Relaxed structures from a DFT study of the aqueous cleavage of the Si-N bond of Si(OH)3-NH2 (a cluster model of silicon nitride) by acetic acid; 3 further explicit waters

They can include metastable forms and fragments. Learned potentials proposed many of the starting structures.

The reactants' complex (2 C, 15 H, 1 N, 8 O and 1 Si atoms, singlet), relaxed in B3LYP-D4 in a continuum of water:
27
pbc="F F F"
O -3.45 2.347 0.453
Si -2.124 1.414 0.365
O -1.294 1.677 1.713
O -2.465 -0.102 -0.05
N -1.087 2.025 -1.013
O -0.544 -1.636 -0.83
C 0.546 -1.169 -1.286
C 1.72 -2.112 -1.424
O 0.716 0.051 -1.581
O -0.091 -2.279 1.839
O 0.819 0.298 2.28
O 2.461 1.177 0.239
H -4.153 2.258 -0.209
H -0.467 1.131 1.942
H -1.714 -0.706 -0.386
H -0.577 2.889 -0.789
H -0.369 1.281 -1.268
H -0.277 -2.211 0.876
H 1.387 -3.145 -1.591
H 2.282 -2.085 -0.474
H 2.397 -1.789 -2.226
H 0.555 -2.997 1.92
H 1.955 0.795 -0.514
H 0.585 -0.649 2.126
H -1.628 2.214 -1.866
H 3.345 0.785 0.174
H 1.473 0.54 1.581

The products' complex (2 C, 15 H, 1 N, 8 O and 1 Si atoms, singlet), relaxed in B3LYP-D4 in a continuum of water:
27
pbc="F F F"
O 0.99 1.283 -3.178
Si 0.631 0.335 -1.883
O -0.878 0.46 -1.447
O 1.188 -1.169 -2.228
N -1.601 1.575 0.866
O 1.269 -0.429 1.03
C 1.835 0.562 0.579
C 2.767 1.424 1.377
O 1.664 0.98 -0.667
O 0.354 -2.828 -0.201
O -2.137 -1.69 -0.608
O -2.594 -0.873 1.963
H 1.879 1.225 -3.557
H 0.666 -2.118 0.394
H 0.941 -1.879 -1.585
H -2.333 2.283 0.754
H -1.968 0.772 1.421
H -2.484 -1.27 1.064
H 3.732 1.506 0.853
H 2.345 2.439 1.445
H 2.914 1.012 2.382
H -0.806 1.996 1.356
H -0.599 -2.614 -0.329
H -1.702 -0.87 -1.003
H -2.825 -1.968 -1.231
H -1.958 -1.341 2.525
H -1.289 1.198 -0.09

An intermediate (2 C, 15 H, 1 N, 8 O and 1 Si atoms, singlet), relaxed in B3LYP-D4 in a continuum of water:
27
pbc="F F F"
O -0.245 0.87 1.507
Si -1.298 -0.164 0.735
O -2.145 -1.308 1.595
O -1.627 0.091 -0.861
N -2.73 1.076 1.18
O -0.008 -1.433 0.346
C 1.288 -1.443 0.424
C 1.947 -2.682 -0.114
O 1.949 -0.496 0.89
O 0.376 -0.269 -2.678
O 0.258 3.167 -0.01
O 2.045 1.44 -1.299
H 0.69 0.551 1.455
H -1.727 -2.18 1.631
H -0.93 -0.163 -1.515
H -3.637 0.758 0.823
H -2.838 1.199 2.191
H 2.216 0.854 -0.539
H 1.473 -3.576 0.318
H 3.023 -2.68 0.095
H 1.783 -2.719 -1.203
H -2.567 2.006 0.784
H 0.792 -1.144 -2.641
H -0.533 3.353 -0.538
H -0.008 2.434 0.591
H 1.431 2.119 -0.932
H 1.022 0.338 -2.236

A reactant or product on its own (2 C, 6 H, 5 O and 1 Si atoms, singlet), relaxed in B3LYP-D4 in a continuum of water:
14
pbc="F F F"
C -2.534 -0.307 -0.201
C -1.2 0.358 -0.082
O -1.012 1.557 0.022
O -0.172 -0.512 -0.095
Si 1.45 -0.107 0.027
O 1.809 0.582 -1.398
O 2.284 -1.489 0.184
O 1.727 0.811 1.341
H -3.338 0.437 -0.191
H -2.565 -0.892 -1.133
H -2.659 -1.015 0.633
H 2.705 0.912 -1.568
H 2.269 -1.978 1.021
H 1.236 1.642 1.439
